Relaxed structures from a DFT study of one Bi atom on free-standing monolayer 1H-MoS2 with three empty S columns about one ring

They can include metastable forms and reference structures, such as a clean host or a free molecule. Learned potentials proposed many of the starting structures, and made any amorphous part.

A slab (BiMo27S48, net moment 1 μB), relaxed in r2SCAN+rVV10:
76
Lattice="14.2758 8.2421 0 -14.2758 8.2421 0 0 0 17" pbc="T T F"
S 0.022 3.442 6.594
S 3.15 3.59 6.603
S 6.348 3.671 6.61
S -1.586 6.332 6.623
S -4.792 6.376 6.638
S 1.593 6.383 6.61
S 4.776 6.43 6.617
S 8 6.456 6.623
S -6.39 9.143 6.618
S -3.179 9.128 6.604
S 0.004 9.149 6.611
S -9.661 9.176 6.632
S 3.16 9.2 6.631
S 6.353 9.203 6.648
S -4.75 11.904 6.587
S -1.551 11.945 6.578
S 1.497 12.024 6.64
S -2.978 14.735 6.598
S -3.134 3.552 6.654
S -8.051 6.446 6.669
S -11.42 6.594 6.688
S 9.636 9.182 6.653
S 7.9 11.918 6.66
S 4.656 11.99 6.678
Mo 1.589 4.517 8.148
Mo -1.588 10.065 8.148
Mo -3.14 12.829 8.124
Mo -1.294 15.317 8.136
Mo 0.282 1.704 8.176
Mo -3.028 1.754 8.192
Mo 3.042 1.817 8.182
Mo -4.752 4.546 8.195
Mo -1.548 4.469 8.177
Mo 4.762 4.58 8.16
Mo 7.959 4.594 8.152
Mo -6.396 7.326 8.188
Mo -3.179 7.289 8.168
Mo 0.001 7.295 8.158
Mo 3.172 7.336 8.168
Mo 6.375 7.349 8.175
Mo -9.68 7.391 8.219
Mo 9.638 7.352 8.171
Mo -7.974 10.085 8.171
Mo -4.77 10.066 8.152
Mo 1.552 10.111 8.177
Mo 4.729 10.119 8.199
Mo 7.964 10.081 8.199
Mo 3.03 12.941 8.229
Mo 6.283 12.855 8.21
Mo -0.11 12.955 8.161
Mo -12.858 7.63 8.276
S 0.071 3.476 9.727
S -3.107 3.558 9.725
S 3.151 3.624 9.716
S -6.361 3.671 9.748
S 6.358 3.684 9.707
S -1.576 6.345 9.709
S -4.775 6.394 9.731
S 1.588 6.373 9.705
S 4.771 6.418 9.717
S 8.005 6.434 9.708
S -8.025 6.458 9.745
S -3.176 9.145 9.704
S -0.015 9.143 9.708
S -9.636 9.212 9.738
S -6.373 9.171 9.721
S 3.141 9.18 9.733
S 6.352 9.179 9.738
S 9.653 9.154 9.729
S -4.731 11.913 9.695
S -1.581 11.94 9.703
S 1.457 12.007 9.73
S -2.958 14.655 9.704
S -11.371 6.599 9.812
S 4.666 11.971 9.752
Bi 13.757 8.464 10.422

A slab (BiMo27S48, net moment 1 μB), relaxed in r2SCAN+rVV10:
76
Lattice="14.2758 8.2421 0 -14.2758 8.2421 0 0 0 17" pbc="T T F"
S 0.037 3.447 6.595
S 3.167 3.605 6.576
S -1.579 6.321 6.621
S -4.781 6.372 6.645
S 1.604 6.396 6.585
S 4.794 6.425 6.602
S 8.011 6.442 6.621
S -6.376 9.14 6.628
S -3.168 9.125 6.614
S 0.007 9.144 6.607
S -9.654 9.168 6.638
S 3.175 9.197 6.616
S 6.371 9.197 6.636
S -7.909 11.899 6.608
S -4.72 11.905 6.606
S -1.522 11.954 6.6
S 1.511 12.013 6.63
S -2.958 14.737 6.592
S -3.12 3.539 6.652
S -6.359 3.675 6.658
S -8.044 6.449 6.676
S 9.647 9.172 6.653
S 4.68 11.984 6.668
S 2.867 14.827 6.684
Mo 0.369 1.7 8.137
Mo 1.608 4.538 8.123
Mo 4.777 4.577 8.146
Mo 0.013 7.287 8.149
Mo 3.186 7.333 8.15
Mo -3.105 12.842 8.145
Mo 3.014 1.852 8.159
Mo -4.736 4.538 8.197
Mo -1.534 4.455 8.17
Mo -7.979 4.608 8.209
Mo -6.387 7.322 8.197
Mo -3.165 7.282 8.173
Mo 6.386 7.343 8.166
Mo 9.644 7.34 8.175
Mo -9.681 7.382 8.226
Mo 11.258 9.978 8.19
Mo -7.969 10.077 8.174
Mo -4.755 10.062 8.165
Mo -1.573 10.063 8.157
Mo 1.567 10.098 8.169
Mo 4.746 10.111 8.187
Mo 7.975 10.078 8.194
Mo -6.305 12.829 8.155
Mo -0.042 12.934 8.18
Mo 3.046 12.923 8.217
Mo -1.325 15.381 8.176
Mo 1.252 15.561 8.272
S -3.088 3.54 9.727
S 0.116 3.47 9.703
S 3.158 3.633 9.701
S -6.348 3.666 9.746
S 6.362 3.676 9.706
S -1.557 6.328 9.706
S -4.762 6.387 9.735
S 1.606 6.375 9.692
S 4.78 6.412 9.702
S 8.006 6.426 9.707
S -8.022 6.451 9.749
S -3.161 9.137 9.713
S 0.001 9.129 9.705
S 9.655 9.146 9.723
S -9.657 9.212 9.727
S -6.367 9.167 9.73
S 3.159 9.169 9.719
S 6.363 9.173 9.729
S -4.713 11.915 9.702
S -1.551 11.936 9.713
S 1.492 11.974 9.736
S 4.682 11.956 9.744
S -2.963 14.675 9.726
S 2.887 14.785 9.809
Bi -0.431 0.323 10.424

A slab (BiMo27S48, net moment 1 μB), relaxed in r2SCAN+rVV10:
76
Lattice="14.2758 8.2421 0 -14.2758 8.2421 0 0 0 17" pbc="T T F"
S -3.117 3.524 6.63
S 3.113 3.52 6.638
S 6.349 3.665 6.608
S -7.936 6.414 6.587
S -4.724 6.373 6.616
S 4.727 6.373 6.629
S 7.95 6.425 6.607
S -11.274 6.532 6.597
S 11.282 6.534 6.592
S -3.126 9.142 6.637
S 3.128 9.138 6.647
S -9.57 9.162 6.577
S -6.316 9.162 6.603
S 6.318 9.158 6.615
S 9.591 9.169 6.601
S -4.692 11.939 6.622
S 4.683 11.937 6.623
S 7.921 11.899 6.608
S -0.002 3.292 6.683
S -1.558 6.284 6.668
S 1.563 6.274 6.676
S 0.003 9.12 6.659
S -1.509 11.991 6.654
S 1.505 11.993 6.653
Mo -9.542 7.346 8.124
Mo 9.569 7.354 8.146
Mo -12.62 7.698 8.138
Mo -7.924 10.071 8.146
Mo -1.562 4.399 8.217
Mo 1.552 4.389 8.226
Mo -4.748 4.53 8.169
Mo 4.742 4.525 8.174
Mo -6.333 7.315 8.151
Mo -3.147 7.277 8.187
Mo 0.001 7.251 8.209
Mo 3.147 7.272 8.198
Mo 6.336 7.315 8.166
Mo 12.661 7.625 8.173
Mo -11.165 9.906 8.159
Mo 11.18 9.962 8.18
Mo -4.724 10.081 8.167
Mo -1.561 10.09 8.195
Mo 1.562 10.093 8.199
Mo 4.723 10.083 8.174
Mo 7.928 10.07 8.158
Mo -6.319 12.832 8.155
Mo 6.316 12.833 8.151
Mo -3.098 12.904 8.175
Mo 3.089 12.909 8.172
Mo -0.006 12.982 8.192
Mo -0.172 1.526 8.272
S -3.16 3.527 9.735
S 3.148 3.495 9.728
S -1.581 6.299 9.744
S 1.575 6.291 9.75
S -7.952 6.426 9.693
S -4.756 6.374 9.719
S 4.754 6.367 9.731
S 7.962 6.426 9.703
S -11.215 6.589 9.704
S 11.229 6.561 9.725
S -9.551 9.141 9.702
S -3.151 9.146 9.73
S 0 9.134 9.747
S 3.15 9.147 9.737
S -6.333 9.156 9.703
S 6.332 9.159 9.715
S 9.562 9.153 9.713
S -7.912 11.894 9.706
S -4.708 11.942 9.707
S 7.906 11.901 9.706
S -1.529 12.01 9.724
S 1.521 12.02 9.729
S 4.701 11.953 9.707
S -0.029 3.331 9.809
Bi 0.062 15.923 10.423
